Relaxed structures from a DFT study of Rh(CH3C(O)CHC(CH2)O) adsorbed on Si-terminated MnP-type RhSi(011) (axes b < a < c)

They can include metastable forms and reference structures, such as a clean host or a free molecule. Learned potentials proposed many of the starting structures, and made any amorphous part.

A slab (C5H6O2Rh49Si48), relaxed in rev-vdW-DF2 with the first 48 atoms held:
110
Lattice="13.2151 0 0 -5.5688 11.9845 0 0 0 25" pbc="T T F"
Si 12.645 1.027 6
Si 5.431 1.414 6
Si 7.949 4.023 6
Si 0.735 4.41 6
Si 3.253 7.019 6
Si 9.255 7.406 6
Si -1.443 10.016 6
Si 4.559 10.403 6
Rh 10.353 0.718 6.726
Rh 1.421 2.201 6.726
Rh 5.657 3.714 6.726
Rh 9.94 5.197 6.726
Rh 0.961 6.71 6.726
Rh 5.244 8.194 6.726
Rh -3.735 9.707 6.726
Rh 0.548 11.19 6.726
Rh 3.475 0.243 6.992
Rh 7.711 1.756 6.992
Rh -1.221 3.239 6.992
Rh 3.015 4.752 6.992
Rh 7.298 6.235 6.992
Rh -1.681 7.748 6.992
Rh 2.602 9.231 6.992
Rh 6.838 10.744 6.992
Si 3.701 2.543 7.718
Si 9.702 2.93 7.718
Si -0.995 5.539 7.718
Si 5.006 5.926 7.718
Si 7.524 8.535 7.718
Si 0.31 8.922 7.718
Si 2.828 11.531 7.718
Si -4.386 11.918 7.718
Si 0.161 2.173 8.795
Si 6.162 2.559 8.795
Si 8.68 5.169 8.795
Si 1.466 5.556 8.795
Si 3.984 8.165 8.795
Si -3.23 8.552 8.795
Si -0.712 11.161 8.795
Si 5.289 11.548 8.795
Rh 6.848 0.35 9.521
Rh 11.084 1.863 9.521
Rh 2.152 3.346 9.521
Rh 6.388 4.859 9.521
Rh -2.544 6.343 9.521
Rh 1.692 7.856 9.521
Rh 5.975 9.339 9.521
Rh -3.004 10.852 9.521
Rh 4.228 1.392 9.724
Rh 8.44 2.919 9.733
Rh -0.469 4.393 9.737
Rh 3.745 5.92 9.715
Rh 8.047 7.386 9.73
Rh -0.955 8.918 9.735
Rh 7.557 11.904 9.716
Rh 3.357 10.405 9.75
Si 9.105 0.726 10.51
Si 1.949 1.076 10.47
Si 4.426 3.702 10.465
Si 10.446 4.079 10.49
Si -0.276 6.706 10.481
Si 5.754 7.066 10.479
Si 8.265 9.7 10.482
Si 1.045 10.079 10.475
Si 11.691 0.776 11.569
Si 4.727 9.398 11.63
Si 5.597 0.462 11.672
Si 0.964 3.441 11.688
Si 6.997 3.769 11.671
Si 9.432 6.446 11.671
Si 2.31 6.785 11.652
Si -2.438 9.822 11.735
Rh -1.363 3.149 12.223
Rh 3.018 4.584 12.194
Rh 7.127 6.141 12.248
Rh 6.795 10.523 12.228
Rh 3.283 0.184 12.257
Rh 7.737 1.566 12.305
Rh -1.697 7.574 12.261
Rh 2.425 9.16 12.251
Rh 0.712 1.152 12.43
Rh 4.992 2.621 12.472
Rh 9.228 4.143 12.5
Rh 0.319 5.636 12.493
Rh 4.533 7.151 12.498
Rh 8.824 8.623 12.475
Rh -0.172 10.162 12.5
Rh 4.174 11.558 12.483
Si -1.982 5.318 13.037
Si 0.532 7.943 13.028
Si 5.213 4.917 13.05
Si 6.532 8.315 13.07
Si 1.839 11.327 13.056
Si 9.866 2.007 13.323
Si 2.692 2.359 13.26
Si -4.199 10.943 13.291
Rh 11.631 0.742 13.945
O 2.488 2.723 14.914
C -4.55 10.901 15.237
O 0.004 1.099 15.321
H 7.69 10.396 15.298
C 0.964 0.33 15.641
H -3.767 10.332 15.756
H 4.929 2.322 15.931
C 2.83 1.959 15.969
C 2.133 0.852 16.332
C 4.089 2.396 16.643
H 4.004 3.458 16.923
H 2.577 0.208 17.094
H 4.311 1.797 17.534

A slab (C5H6O2Rh49Si48), relaxed in rev-vdW-DF2 with the first 48 atoms held:
110
Lattice="13.2151 0 0 -5.5688 11.9845 0 0 0 25" pbc="T T F"
Si 12.645 1.027 6
Si 5.431 1.414 6
Si 7.949 4.023 6
Si 0.735 4.41 6
Si 3.253 7.019 6
Si 9.255 7.406 6
Si -1.443 10.016 6
Si 4.559 10.403 6
Rh 10.353 0.718 6.726
Rh 1.421 2.201 6.726
Rh 5.657 3.714 6.726
Rh 9.94 5.197 6.726
Rh 0.961 6.71 6.726
Rh 5.244 8.194 6.726
Rh -3.735 9.707 6.726
Rh 0.548 11.19 6.726
Rh 3.475 0.243 6.992
Rh 7.711 1.756 6.992
Rh -1.221 3.239 6.992
Rh 3.015 4.752 6.992
Rh 7.298 6.235 6.992
Rh -1.681 7.748 6.992
Rh 2.602 9.231 6.992
Rh 6.838 10.744 6.992
Si 3.701 2.543 7.718
Si 9.702 2.93 7.718
Si -0.995 5.539 7.718
Si 5.006 5.926 7.718
Si 7.524 8.535 7.718
Si 0.31 8.922 7.718
Si 2.828 11.531 7.718
Si -4.386 11.918 7.718
Si 0.161 2.173 8.795
Si 6.162 2.559 8.795
Si 8.68 5.169 8.795
Si 1.466 5.556 8.795
Si 3.984 8.165 8.795
Si -3.23 8.552 8.795
Si -0.712 11.161 8.795
Si 5.289 11.548 8.795
Rh 6.848 0.35 9.521
Rh 11.084 1.863 9.521
Rh 2.152 3.346 9.521
Rh 6.388 4.859 9.521
Rh -2.544 6.343 9.521
Rh 1.692 7.856 9.521
Rh 5.975 9.339 9.521
Rh -3.004 10.852 9.521
Rh 4.226 1.397 9.713
Rh 8.441 2.927 9.732
Rh 3.746 5.916 9.734
Rh 8.048 7.381 9.729
Rh -0.955 8.918 9.736
Rh 7.559 11.903 9.695
Rh -0.476 4.389 9.758
Rh 3.365 10.406 9.753
Si 9.11 0.738 10.5
Si 1.921 1.08 10.464
Si 4.432 3.7 10.492
Si 10.45 4.071 10.514
Si -0.283 6.709 10.479
Si 5.773 7.064 10.491
Si 8.271 9.685 10.477
Si 1.052 10.079 10.463
Si 11.701 0.782 11.564
Si 4.777 9.376 11.642
Si 5.623 0.48 11.665
Si 0.926 3.46 11.665
Si 7.007 3.81 11.674
Si 9.418 6.466 11.69
Si 2.299 6.762 11.654
Si -2.443 9.8 11.725
Rh 3.316 0.182 12.191
Rh 2.426 9.133 12.225
Rh 6.839 10.567 12.152
Rh 7.736 1.587 12.288
Rh -1.371 3.113 12.299
Rh 3.01 4.559 12.266
Rh 7.118 6.183 12.297
Rh -1.702 7.574 12.267
Rh 4.146 11.518 12.43
Rh 0.725 1.168 12.518
Rh 5.023 2.647 12.515
Rh 9.229 4.149 12.521
Rh 0.307 5.634 12.491
Rh 4.514 7.142 12.451
Rh 8.798 8.638 12.498
Rh -0.166 10.161 12.474
Si -1.988 5.317 13.048
Si 0.534 7.948 13.028
Si 1.852 11.322 13.03
Si 2.711 2.314 13.068
Si 5.241 4.955 13.079
Si 9.841 1.983 13.317
Si 6.477 8.389 13.292
Si -4.162 10.965 13.266
Rh 11.602 0.711 13.947
O -3.797 11.014 14.931
H 4.806 9.262 14.951
C 5.839 8.916 15.099
O 6.534 11.211 15.362
H -2.111 9.031 15.559
C 6.752 9.975 15.551
H 5.878 8.022 15.738
C -3.978 10.018 15.823
C 8.008 9.524 16.134
C -2.702 9.481 16.377
H 7.971 8.626 16.753
H -2.103 10.311 16.784
H -2.874 8.73 17.156

A slab (C5H6O2Rh49Si48), relaxed in rev-vdW-DF2 with the first 48 atoms held:
110
Lattice="13.2151 0 0 -5.5688 11.9845 0 0 0 25" pbc="T T F"
Si 12.645 1.027 6
Si 5.431 1.414 6
Si 7.949 4.023 6
Si 0.735 4.41 6
Si 3.253 7.019 6
Si 9.255 7.406 6
Si -1.443 10.016 6
Si 4.559 10.403 6
Rh 10.353 0.718 6.726
Rh 1.421 2.201 6.726
Rh 5.657 3.714 6.726
Rh 9.94 5.197 6.726
Rh 0.961 6.71 6.726
Rh 5.244 8.194 6.726
Rh -3.735 9.707 6.726
Rh 0.548 11.19 6.726
Rh 3.475 0.243 6.992
Rh 7.711 1.756 6.992
Rh -1.221 3.239 6.992
Rh 3.015 4.752 6.992
Rh 7.298 6.235 6.992
Rh -1.681 7.748 6.992
Rh 2.602 9.231 6.992
Rh 6.838 10.744 6.992
Si 3.701 2.543 7.718
Si 9.702 2.93 7.718
Si -0.995 5.539 7.718
Si 5.006 5.926 7.718
Si 7.524 8.535 7.718
Si 0.31 8.922 7.718
Si 2.828 11.531 7.718
Si -4.386 11.918 7.718
Si 0.161 2.173 8.795
Si 6.162 2.559 8.795
Si 8.68 5.169 8.795
Si 1.466 5.556 8.795
Si 3.984 8.165 8.795
Si -3.23 8.552 8.795
Si -0.712 11.161 8.795
Si 5.289 11.548 8.795
Rh 6.848 0.35 9.521
Rh 11.084 1.863 9.521
Rh 2.152 3.346 9.521
Rh 6.388 4.859 9.521
Rh -2.544 6.343 9.521
Rh 1.692 7.856 9.521
Rh 5.975 9.339 9.521
Rh -3.004 10.852 9.521
Rh 4.226 1.397 9.73
Rh 8.432 2.913 9.725
Rh -0.462 4.387 9.681
Rh 8.053 7.388 9.734
Rh -0.951 8.91 9.743
Rh 3.352 10.389 9.739
Rh 3.745 5.913 9.751
Rh 7.581 11.927 9.75
Si 10.442 4.096 10.42
Si 9.122 0.712 10.505
Si 1.956 1.079 10.5
Si 4.417 3.702 10.508
Si -0.283 6.698 10.486
Si 5.763 7.073 10.478
Si 8.262 9.694 10.472
Si 1.057 10.072 10.49
Si 0.927 3.453 11.566
Si 5.62 0.459 11.666
Si 11.626 0.789 11.678
Si 6.989 3.776 11.669
Si 9.482 6.418 11.732
Si 2.319 6.802 11.66
Si 4.737 9.464 11.668
Si -2.367 9.761 11.681
Rh -1.381 3.135 12.069
Rh 6.84 10.561 12.241
Rh 3.308 0.181 12.288
Rh 7.721 1.57 12.264
Rh 2.981 4.578 12.286
Rh 7.144 6.145 12.256
Rh -1.685 7.528 12.297
Rh 2.443 9.163 12.271
Rh 0.641 1.15 12.449
Rh 9.227 4.127 12.404
Rh 5.006 2.623 12.511
Rh 0.33 5.644 12.493
Rh 4.548 7.165 12.492
Rh 8.849 8.624 12.495
Rh -0.153 10.156 12.511
Rh 4.147 11.638 12.521
Si 5.218 4.94 13.046
Si 6.547 8.332 13.024
Si -4.154 10.942 13.039
Si 0.542 7.933 13.06
Si 1.838 11.346 13.08
Si -1.948 5.18 13.239
Si 9.945 2.003 13.283
Si 2.794 2.283 13.308
Rh 0.916 3.346 13.959
C 10.308 2.256 15.23
O -0.573 2.446 15.18
C 11.54 3.061 15.268
C -1.752 4.549 15.275
O 0.621 4.914 15.42
H 10.467 1.257 15.656
H 9.423 2.748 15.656
H 10.543 4.917 15.749
C -0.546 5.249 15.743
H -1.297 7.224 15.967
C -0.727 6.49 16.564
H 0.247 6.916 16.829
H -1.314 6.282 17.471

A slab (C5H6O2Rh49Si48), relaxed in rev-vdW-DF2 with the first 48 atoms held:
110
Lattice="13.2151 0 0 -5.5688 11.9845 0 0 0 25" pbc="T T F"
Si 12.645 1.027 6
Si 5.431 1.414 6
Si 7.949 4.023 6
Si 0.735 4.41 6
Si 3.253 7.019 6
Si 9.255 7.406 6
Si -1.443 10.016 6
Si 4.559 10.403 6
Rh 10.353 0.718 6.726
Rh 1.421 2.201 6.726
Rh 5.657 3.714 6.726
Rh 9.94 5.197 6.726
Rh 0.961 6.71 6.726
Rh 5.244 8.194 6.726
Rh -3.735 9.707 6.726
Rh 0.548 11.19 6.726
Rh 3.475 0.243 6.992
Rh 7.711 1.756 6.992
Rh -1.221 3.239 6.992
Rh 3.015 4.752 6.992
Rh 7.298 6.235 6.992
Rh -1.681 7.748 6.992
Rh 2.602 9.231 6.992
Rh 6.838 10.744 6.992
Si 3.701 2.543 7.718
Si 9.702 2.93 7.718
Si -0.995 5.539 7.718
Si 5.006 5.926 7.718
Si 7.524 8.535 7.718
Si 0.31 8.922 7.718
Si 2.828 11.531 7.718
Si -4.386 11.918 7.718
Si 0.161 2.173 8.795
Si 6.162 2.559 8.795
Si 8.68 5.169 8.795
Si 1.466 5.556 8.795
Si 3.984 8.165 8.795
Si -3.23 8.552 8.795
Si -0.712 11.161 8.795
Si 5.289 11.548 8.795
Rh 6.848 0.35 9.521
Rh 11.084 1.863 9.521
Rh 2.152 3.346 9.521
Rh 6.388 4.859 9.521
Rh -2.544 6.343 9.521
Rh 1.692 7.856 9.521
Rh 5.975 9.339 9.521
Rh -3.004 10.852 9.521
Rh 4.224 1.383 9.726
Rh 8.443 2.921 9.733
Rh -0.469 4.39 9.734
Rh 3.746 5.92 9.722
Rh 8.045 7.387 9.741
Rh -0.939 8.929 9.748
Rh 3.351 10.385 9.731
Rh 7.567 11.91 9.729
Si 9.125 0.707 10.49
Si 1.935 1.088 10.495
Si 4.419 3.708 10.464
Si 10.455 4.077 10.48
Si -0.262 6.699 10.472
Si 5.751 7.071 10.492
Si 8.249 9.7 10.482
Si 1.075 10.072 10.509
Si 5.62 0.449 11.597
Si -2.409 9.781 11.649
Si 11.705 0.797 11.668
Si 0.948 3.434 11.704
Si 7.009 3.81 11.652
Si 9.427 6.457 11.668
Si 2.317 6.783 11.665
Si 4.742 9.446 11.657
Rh 7.698 1.595 12.228
Rh 3.01 4.569 12.228
Rh -1.687 7.562 12.244
Rh 3.325 0.171 12.277
Rh -1.38 3.157 12.261
Rh 7.132 6.158 12.284
Rh 2.438 9.16 12.278
Rh 6.839 10.57 12.257
Rh 0.721 1.168 12.485
Rh 5.013 2.66 12.481
Rh 9.236 4.16 12.497
Rh 0.321 5.632 12.491
Rh 4.538 7.162 12.51
Rh 8.84 8.64 12.505
Rh -0.221 10.145 12.489
Rh 4.142 11.617 12.502
Si -1.982 5.335 13.034
Si 0.537 7.944 13.043
Si 9.923 1.939 13.057
Si 5.213 4.937 13.06
Si 6.533 8.34 13.052
Si -4.151 10.953 13.063
Si 1.925 11.256 13.243
Si 2.704 2.349 13.286
Rh 5.75 0.498 14.032
O 2.707 2.233 15.007
O 6.768 1.764 15.41
H -2.153 11.771 15.384
C 3.92 1.867 15.513
C 4.253 0.461 15.568
C 6.165 2.706 16.03
C 4.765 2.889 15.961
H 7.649 4.233 15.983
H 4.333 3.865 16.185
H 4.889 0.169 16.413
C 7.047 3.695 16.736
H 6.473 4.418 17.327
H 7.753 3.16 17.386

A slab (C5H6O2Rh49Si48), relaxed in rev-vdW-DF2 with the first 48 atoms held:
110
Lattice="13.2151 0 0 -5.5688 11.9845 0 0 0 25" pbc="T T F"
Si 12.645 1.027 6
Si 5.431 1.414 6
Si 7.949 4.023 6
Si 0.735 4.41 6
Si 3.253 7.019 6
Si 9.255 7.406 6
Si -1.443 10.016 6
Si 4.559 10.403 6
Rh 10.353 0.718 6.726
Rh 1.421 2.201 6.726
Rh 5.657 3.714 6.726
Rh 9.94 5.197 6.726
Rh 0.961 6.71 6.726
Rh 5.244 8.194 6.726
Rh -3.735 9.707 6.726
Rh 0.548 11.19 6.726
Rh 3.475 0.243 6.992
Rh 7.711 1.756 6.992
Rh -1.221 3.239 6.992
Rh 3.015 4.752 6.992
Rh 7.298 6.235 6.992
Rh -1.681 7.748 6.992
Rh 2.602 9.231 6.992
Rh 6.838 10.744 6.992
Si 3.701 2.543 7.718
Si 9.702 2.93 7.718
Si -0.995 5.539 7.718
Si 5.006 5.926 7.718
Si 7.524 8.535 7.718
Si 0.31 8.922 7.718
Si 2.828 11.531 7.718
Si -4.386 11.918 7.718
Si 0.161 2.173 8.795
Si 6.162 2.559 8.795
Si 8.68 5.169 8.795
Si 1.466 5.556 8.795
Si 3.984 8.165 8.795
Si -3.23 8.552 8.795
Si -0.712 11.161 8.795
Si 5.289 11.548 8.795
Rh 6.848 0.35 9.521
Rh 11.084 1.863 9.521
Rh 2.152 3.346 9.521
Rh 6.388 4.859 9.521
Rh -2.544 6.343 9.521
Rh 1.692 7.856 9.521
Rh 5.975 9.339 9.521
Rh -3.004 10.852 9.521
Rh 4.222 1.391 9.741
Rh 8.435 2.92 9.728
Rh -0.468 4.394 9.716
Rh 8.048 7.384 9.717
Rh -0.949 8.922 9.734
Rh 3.348 10.371 9.742
Rh 7.57 11.918 9.714
Rh 3.76 5.937 9.755
Si 9.114 0.725 10.464
Si 1.94 1.063 10.497
Si 4.427 3.703 10.479
Si 10.448 4.071 10.469
Si -0.273 6.707 10.475
Si 5.768 7.078 10.505
Si 8.278 9.705 10.451
Si 1.052 10.069 10.511
Si 11.666 0.827 11.65
Si 9.443 6.412 11.648
Si 4.725 9.413 11.613
Si 5.601 0.462 11.685
Si 0.921 3.466 11.658
Si 7.009 3.75 11.672
Si 2.294 6.788 11.66
Si -2.431 9.832 11.75
Rh 6.799 10.566 12.084
Rh -1.371 3.177 12.196
Rh 7.138 6.122 12.234
Rh -1.695 7.578 12.244
Rh 3.281 0.166 12.3
Rh 7.732 1.559 12.273
Rh 3.008 4.57 12.263
Rh 2.441 9.147 12.338
Rh 8.842 8.597 12.421
Rh 4.148 11.633 12.436
Rh 0.679 1.161 12.464
Rh 5.005 2.638 12.5
Rh 9.238 4.115 12.484
Rh 0.313 5.645 12.496
Rh 4.491 7.163 12.509
Rh -0.162 10.165 12.528
Si 5.236 4.942 13.045
Si -1.991 5.317 13.024
Si 2.681 2.327 13.062
Si 0.522 7.941 13.059
Si 1.855 11.347 13.083
Si 9.99 1.925 13.276
Si 6.72 8.176 13.256
Si -4.334 10.924 13.306
Rh 5.107 9.441 13.995
O 10.374 1.675 14.938
O 5.844 10.997 15.136
C -4.935 10.871 15.204
C 6.967 11.573 15.314
H -1.591 4.027 15.424
H 8.184 9.807 15.464
C 11.527 1.903 15.583
C 12.548 0.986 15.68
H -4.174 11.355 15.833
H 0.249 1.348 16.151
C 11.634 3.252 16.21
H -0.669 3.362 16.809
H 10.749 3.429 16.841
